Relaxed structures: In0.375Al0.375Ga0.25Sb/In0.5625Al0.25Ga0.1875Sb on In0.1875Ga0.8125Sb(001)

Each layer is strained to the substrate's lattice, and an alloy is one quasirandom cell.

Bulk In0.375Al0.375Ga0.25Sb, strained in its (001) plane (6 Al, 4 Ga, 6 In and 16 Sb atoms), relaxed in r2SCAN+rVV10:
32
Lattice="8.7497 0 0 0 8.7497 0 0 0 12.7657" pbc="T T T"
Ga 4.404 0.018 0.734
In 8.722 0.016 0.73
Al 4.404 4.362 0.734
In 8.718 4.361 0.733
Sb 2.278 0 2.297
Sb 2.279 4.378 2.286
Sb 6.474 0.086 2.396
Sb 6.469 4.285 2.39
In 2.229 2.198 4.006
Ga 6.512 2.195 4.009
In 2.24 6.554 4.008
In 6.517 6.553 4.011
Sb 8.657 2.266 5.572
Sb 4.462 2.189 5.692
Sb 0.003 6.476 5.664
Sb 4.38 6.566 5.788
Al 4.393 0.023 7.25
In 8.734 0.02 7.244
Al 8.728 4.35 7.245
Al 4.39 4.356 7.25
Sb 2.281 0.01 8.849
Sb 2.198 4.359 8.777
Sb 6.545 4.373 8.813
Sb 6.473 0.002 8.882
Al 2.233 2.199 10.351
Ga 6.513 2.2 10.355
Al 2.236 6.547 10.351
Ga 6.517 6.55 10.356
Sb 8.738 2.189 11.768
Sb 8.732 6.562 11.791
Sb 4.384 2.192 11.949
Sb 4.4 6.561 11.97

Bulk In0.5625Al0.25Ga0.1875Sb, strained in its (001) plane (4 Al, 3 Ga, 9 In and 16 Sb atoms), relaxed in r2SCAN+rVV10:
32
Lattice="8.7497 0 0 0 8.7497 0 0 0 13.0475" pbc="T T T"
Al 4.406 4.411 0.769
In 8.715 4.418 0.771
Al 4.408 8.715 0.767
In 8.716 8.713 0.775
Sb 2.274 -0.001 2.322
Sb 2.278 4.377 2.341
Sb 6.475 8.651 2.433
Sb 6.466 4.476 2.45
In 2.235 2.176 4.057
In 6.518 2.178 4.058
In 2.224 6.574 4.054
Ga 6.512 6.575 4.051
Sb 8.644 6.565 5.597
Sb 0.002 2.191 5.718
Sb 4.472 6.644 5.716
Sb 4.376 2.098 5.84
In 4.409 4.412 7.38
In 8.71 4.42 7.385
Al 4.412 8.705 7.39
In 8.716 8.71 7.389
Sb 2.197 4.475 9.05
Sb 2.281 8.644 8.973
Sb 6.469 8.739 9.075
Sb 6.546 4.38 9.152
In 2.241 2.166 10.625
Al 6.515 2.169 10.63
Ga 2.237 6.579 10.617
Ga 6.521 6.576 10.622
Sb 0.005 6.578 12.046
Sb 8.66 2.179 12.159
Sb 4.379 6.564 12.215
Sb 4.477 2.187 12.335

A superlattice of the two layers (13 Al, 10 Ga, 25 In and 48 Sb atoms), relaxed in r2SCAN:
96
Lattice="8.7497 0 0 0 8.7497 0 0 0 38.7199" pbc="T T T"
In 8.711 0.001 0.747
In 8.702 4.379 0.749
Ga 4.423 0.002 0.806
Al 4.417 4.372 0.767
Sb 2.273 4.4 2.288
Sb 2.267 8.729 2.314
Sb 6.492 0.091 2.447
Sb 6.469 4.282 2.426
In 2.222 2.203 3.99
Ga 6.514 2.199 4.043
In 6.523 6.55 4.037
In 2.238 6.55 4.035
Sb 8.667 2.271 5.578
Sb 4.446 2.19 5.694
Sb 0.005 6.474 5.681
Sb 4.381 6.565 5.801
Al 4.388 0.026 7.249
In 8.738 0.024 7.241
Al 8.732 4.348 7.245
Al 4.385 4.354 7.25
Sb 2.279 0.01 8.843
Sb 2.194 4.359 8.766
Sb 6.548 4.371 8.795
Sb 6.474 0.004 8.866
Al 2.223 2.202 10.33
Ga 6.518 2.203 10.33
Al 2.226 6.545 10.331
Ga 6.52 6.548 10.332
Sb 8.737 2.189 11.75
Sb 8.731 6.561 11.774
Sb 4.382 2.203 11.9
Sb 4.394 6.554 11.927
Ga 4.397 0.022 13.419
In 8.724 0.017 13.476
Al 4.398 4.36 13.457
In 8.721 4.359 13.48
Sb 2.303 0.014 15.006
Sb 2.288 4.364 15.025
Sb 6.442 0.087 15.088
Sb 6.455 4.285 15.11
Ga 6.48 2.183 16.703
In 2.276 6.567 16.706
In 6.488 6.565 16.706
In 2.258 2.185 16.75
Sb 8.632 2.193 18.219
Sb 0.006 6.549 18.288
Sb 4.489 2.189 18.453
Sb 4.384 6.561 18.524
In 8.707 0.01 19.946
Al 4.416 0.01 19.998
Al 4.414 4.366 20.004
In 8.704 4.356 19.987
Sb 2.258 0.034 21.511
Sb 2.273 4.341 21.547
Sb 6.49 8.678 21.637
Sb 6.469 4.449 21.672
In 2.219 6.578 23.21
Ga 6.519 6.58 23.227
In 2.234 2.17 23.284
In 6.525 2.172 23.29
Sb 8.649 6.568 24.77
Sb 0.007 2.192 24.933
Sb 4.467 6.649 24.88
Sb 4.377 2.094 25.05
In 4.407 4.424 26.557
In 8.71 4.434 26.567
Al 4.41 8.692 26.574
In 8.717 8.7 26.57
Sb 2.279 8.639 28.144
Sb 2.195 4.479 28.223
Sb 6.471 8.735 28.246
Sb 6.547 4.383 28.324
In 2.236 2.165 29.785
Al 6.521 2.167 29.792
Ga 2.233 6.58 29.783
Ga 6.527 6.578 29.787
Sb 0.006 6.586 31.208
Sb 8.66 2.17 31.328
Sb 4.38 6.565 31.354
Sb 4.476 2.185 31.48
Al 4.404 4.418 32.94
Al 4.404 8.708 32.942
In 8.715 4.424 32.964
In 8.715 8.706 32.999
Sb 2.289 4.396 34.512
Sb 2.295 8.729 34.518
Sb 6.452 4.494 34.614
Sb 6.447 8.636 34.62
In 2.276 2.186 36.198
In 6.49 2.188 36.189
Ga 6.482 6.568 36.247
In 2.259 6.565 36.264
Sb 8.639 6.564 37.743
Sb 0.004 2.19 37.774
Sb 4.388 2.172 38.013
Sb 4.483 6.578 37.981
